Relaxed surfaces of Sc3SbS (C2/c)

Miller indices refer to the conventional cell with roughly a = 11.0 Å, b = 13.1 Å, c = 6.1 Å, beta = 97.0°. A slab's termination, or an adsorbate's site, needn't be the most stable one. Unless it was free, the lattice is the bulk crystal's, which may come from another functional.

A (101) slab (20 S, 20 Sb and 60 Sc atoms), relaxed in r2SCAN:
100
Lattice="13.1053 0 0 0 13.2583 0 0 0 26.0472" pbc="T T F"
Sb 0.995 4.581 7.448
Sb 5.558 11.21 7.448
S 0.938 0.508 7.667
S 10.27 0.598 7.72
S 5.615 7.137 7.667
S 9.388 7.227 7.72
Sc 11.262 5.488 7.877
Sc 8.396 12.117 7.877
Sc 2.693 2.288 8.026
Sc 12.176 2.287 8.013
Sc 3.859 8.917 8.026
Sc 7.481 8.916 8.013
Sb 5.544 3.027 8.075
Sc 7.403 5.438 8.121
Sb 1.009 9.656 8.075
Sc 12.255 12.067 8.121
Sc 3.751 5.455 8.238
Sc 2.802 12.084 8.238
Sc 8.417 2.383 8.841
Sc 11.241 9.012 8.841
Sc 4.708 0.725 10.079
Sc 1.844 7.354 10.079
Sc 1.042 0.512 10.347
Sc 5.51 7.141 10.347
Sc 10.462 0.597 10.418
Sc 0.919 4.136 10.429
Sb 12.044 6.573 10.354
Sc 9.195 7.226 10.418
Sc 5.634 10.765 10.429
Sb 7.614 13.202 10.354
S 12.342 2.256 10.47
S 2.783 2.388 10.528
Sc 10.52 3.991 10.495
S 7.316 8.885 10.47
S 3.77 9.017 10.528
Sc 9.138 10.62 10.495
Sb 7.673 4.736 10.848
Sb 11.984 11.365 10.848
Sc 4.783 4.022 10.99
Sc 1.769 10.651 10.99
Sc 8.469 2.303 12.446
Sc 11.189 8.932 12.446
Sb 5.501 1.622 12.837
Sb 1.052 8.251 12.837
Sc 12.229 2.238 12.938
Sc 7.429 8.867 12.938
S 0.874 4.026 13.024
S 10.403 4.026 13.024
Sc 2.69 5.751 12.988
S 5.679 10.655 13.024
S 9.255 10.655 13.024
Sc 3.862 12.38 12.988
Sc 2.69 2.301 13.06
Sc 12.229 5.814 13.109
Sc 3.862 8.93 13.06
Sc 7.429 12.443 13.109
Sb 5.501 6.43 13.21
Sb 1.052 13.059 13.21
Sc 8.469 5.749 13.601
Sc 11.189 12.378 13.601
Sc 4.783 4.03 15.057
Sc 1.769 10.659 15.057
Sb 7.673 3.316 15.199
Sb 11.984 9.945 15.199
S 2.783 5.664 15.519
S 3.77 12.293 15.519
Sc 9.195 0.826 15.629
Sc 0.919 3.916 15.618
Sc 10.52 4.061 15.552
S 12.342 5.796 15.577
Sc 10.462 7.455 15.629
Sc 5.634 10.545 15.618
Sc 9.138 10.691 15.552
S 7.316 12.425 15.577
Sc 5.51 0.911 15.7
Sb 12.044 1.479 15.694
Sc 1.042 7.54 15.7
Sb 7.614 8.108 15.694
Sc 1.844 0.698 15.968
Sc 4.708 7.327 15.968
Sc 8.417 5.669 17.206
Sc 11.241 12.298 17.206
Sc 3.751 2.597 17.809
Sc 2.802 9.226 17.809
Sc 7.403 2.614 17.926
Sc 12.255 9.243 17.926
Sb 5.544 5.025 17.972
Sc 2.693 5.764 18.021
Sc 12.176 5.765 18.034
Sb 1.009 11.655 17.972
Sc 3.859 12.393 18.021
Sc 7.481 12.394 18.034
Sc 11.262 2.564 18.17
Sc 8.396 9.193 18.17
S 9.388 0.825 18.327
S 10.27 7.454 18.327
S 5.615 0.915 18.381
S 0.938 7.544 18.381
Sb 0.995 3.471 18.599
Sb 5.558 10.1 18.599

A (010) slab (8 S, 8 Sb and 24 Sc atoms), relaxed in r2SCAN:
40
Lattice="6.112 0 0 1.4171 10.913 0 0 0 26.3483" pbc="T T F"
S 1.528 0 7.222
Sb 3.802 3.671 7.628
Sb 6.783 7.242 7.628
Sc 5.729 1.517 7.808
Sc 4.856 9.396 7.808
Sc 0.837 4.385 8.588
Sc 3.636 6.528 8.588
Sc 2.463 1.446 9.156
Sc 2.01 9.467 9.156
S 4.584 0 9.368
Sc 4.35 4.038 10.512
S 2.237 5.456 10.461
Sc 6.235 6.875 10.512
Sc 5.986 1.11 11.288
Sc 4.599 9.803 11.288
Sb 3.124 1.808 12.063
Sb 1.349 9.105 12.063
Sc 1.211 3.967 12.256
Sc 3.262 6.946 12.256
S 5.293 5.456 12.357
S 2.237 5.456 13.992
Sc 4.267 3.967 14.092
Sc 6.318 6.946 14.092
Sb 6.18 1.808 14.285
Sb 4.405 9.105 14.285
Sc 2.93 1.11 15.061
Sc 1.543 9.803 15.061
Sc 1.294 4.038 15.837
Sc 3.179 6.875 15.837
S 5.293 5.456 15.887
S 1.528 0 16.98
Sc 5.519 1.446 17.193
Sc 5.066 9.467 17.193
Sc 3.893 4.385 17.76
Sc 6.692 6.528 17.76
Sc 2.673 1.517 18.54
Sc 1.8 9.396 18.54
Sb 0.746 3.671 18.721
Sb 3.727 7.242 18.721
S 4.584 0 19.126

A (33-1) slab (16 S, 16 Sb and 48 Sc atoms), relaxed in r2SCAN:
80
Lattice="8.5564 0 0 -2.9982 19.3507 0 0 0 24.2479" pbc="T T F"
Sb 6.644 1.892 7.369
Sb 4.879 5.448 7.468
S 3.283 13.179 7.52
S 1.544 16.379 7.678
Sc 3.935 15.599 7.886
S 2.998 0.227 8.012
Sc 4.595 8.382 7.999
Sc 2.541 10.825 8.008
Sc 5.55 12.07 8.049
Sc 3.9 2.719 8.118
Sc 2.415 18.754 8.056
S 1.407 3.487 8.198
Sc 0.636 1.054 8.435
Sc 2.219 5.878 8.425
Sc 7.557 4.496 8.546
Sc 1.023 13.986 8.455
Sc -0.689 17.15 8.569
Sb -0.248 11.301 8.651
Sc 0.269 8.461 8.847
Sb -2.123 14.679 8.944
Sb 6.205 7.634 10.224
Sc 6.471 1.895 10.323
Sb 4.285 10.786 10.29
Sc 5.098 17.479 10.319
Sc 3.843 13.778 10.442
Sc 1.976 16.369 10.352
Sc 4.929 5.023 10.524
S 2.769 18.797 10.487
Sc 3.345 0.23 10.637
S 4.082 2.628 10.593
Sc 1.7 3.37 10.825
Sc 3.149 8.181 10.848
S 2.544 5.739 10.905
Sc 0.12 6.37 11.102
Sc 1.508 11.328 11.166
S 0.738 8.891 11.251
Sc -0.371 14.063 11.325
Sb 0.409 0.831 11.386
Sc -1.526 10.277 11.391
Sb -0.691 17.048 11.564
Sb 3.757 16.164 12.683
Sc 7.591 3.585 12.857
Sb 5.656 13.031 12.862
Sc 3.437 19.149 12.923
S 5.326 4.97 12.996
Sc 4.556 2.533 13.082
Sc 5.945 7.491 13.146
S 3.521 8.122 13.343
Sc 2.915 5.681 13.4
Sc 4.364 10.491 13.423
Sc 2.719 13.632 13.61
Sc 1.136 8.839 13.724
S 1.983 11.233 13.655
Sc 2.221 0.083 13.806
S 0.297 14.415 13.761
Sc -0.406 11.967 13.925
Sc -2.032 15.733 13.929
Sc 1.09 16.843 13.896
Sb 1.78 3.075 13.958
Sb -0.14 6.227 14.024
Sb 5.189 18.533 15.304
Sc 5.795 5.4 15.401
Sb 6.313 2.56 15.597
Sc 7.064 9.365 15.702
Sc 3.755 16.062 15.678
Sc 3.845 7.983 15.823
Sc 5.428 12.807 15.813
Sc 2.043 19.226 15.793
S 4.657 10.375 16.049
Sc 2.165 11.142 16.13
Sc 0.514 1.792 16.199
Sc 3.523 3.036 16.24
Sc 1.469 5.48 16.249
S 3.066 13.635 16.236
Sc 0.652 14.458 16.192
Sc -0.869 17.613 16.362
S 1.522 16.833 16.57
S 2.782 0.683 16.728
Sb 1.186 8.414 16.78
Sb -0.58 11.97 16.879

A (24-1) slab (16 S, 16 Sb and 48 Sc atoms), relaxed in r2SCAN:
80
Lattice="10.9193 0 0 -1.297 15.3036 0 0 0 24.1336" pbc="T T F"
Sb 9.828 4.665 7.665
S 1.981 7.885 7.795
Sc 7.484 9.459 7.787
S 9.943 9.881 7.846
S 6.934 11.896 7.763
Sb 2.845 2.639 8.001
Sc 4.401 11.616 8.008
Sb 9.044 15.22 8.029
S 5.207 6.029 8.058
Sc -0.43 7.336 8.134
Sc 4.633 0.369 8.172
Sc 5.612 3.547 8.208
Sc 2.721 5.507 8.293
Sb 1.541 13.185 8.34
Sc 6.37 14.315 8.317
Sc 9.435 12.386 8.357
Sc 4.353 8.397 8.519
Sc 8.74 2.258 8.566
Sc 1.462 10.25 8.561
Sc 7.634 6.175 9.072
Sc 1.694 0.524 9.829
Sc 3.787 13.419 10.322
Sb 6.576 8.606 10.432
Sc 9.603 9.545 10.448
Sc 6.657 11.517 10.397
Sc 0.611 4.417 10.454
Sc 1.744 7.579 10.472
S 4.231 0.499 10.617
Sc 3.765 3.007 10.84
Sb 6.655 3.965 10.817
S 9.098 11.988 10.792
S 6.174 13.96 10.777
Sc 6.745 1.077 10.878
Sc 4.692 6.272 10.922
Sb 9.803 6.751 11.019
S 1.13 10.05 11.033
Sc 8.596 14.463 11.025
Sb 9.824 2.064 11.185
Sc 3.761 10.175 11.187
Sc 0.584 12.534 11.167
Sc 8.916 4.462 12.947
Sb 2.853 12.573 12.949
Sc 1.174 2.103 12.967
Sc 4.082 0.174 13.109
S 0.627 4.587 13.101
Sb 2.874 7.886 13.115
Sc 7.985 8.366 13.211
S 3.579 2.649 13.342
Sb 6.022 10.672 13.317
Sc 8.912 11.63 13.293
Sc 5.932 13.56 13.256
S 6.503 0.677 13.357
S 8.446 14.138 13.516
Sc 6.02 3.12 13.737
Sc 3.074 5.092 13.686
Sb 6.101 6.031 13.701
Sc 0.014 7.058 13.661
Sc 1.146 10.221 13.68
Sc 8.89 1.218 13.812
Sc 0.063 14.113 14.304
Sc 5.043 8.462 15.062
Sc 0.295 4.387 15.573
Sc 8.325 6.24 15.615
Sc 3.937 12.379 15.568
Sc 6.307 0.322 15.817
Sb 0.216 1.452 15.793
Sc 3.242 2.251 15.777
Sc 9.957 9.13 15.84
Sc 7.065 11.09 15.926
Sc 2.188 7.302 15.999
Sc 8.044 14.268 15.962
Sc 8.276 3.021 16.126
S 7.471 8.608 16.075
Sb 9.832 11.998 16.133
Sb 2.336 14.721 16.105
S 2.734 4.756 16.288
Sc 5.193 5.178 16.346
S -0.223 6.752 16.339
S 5.743 2.741 16.37
Sb 2.849 9.972 16.468
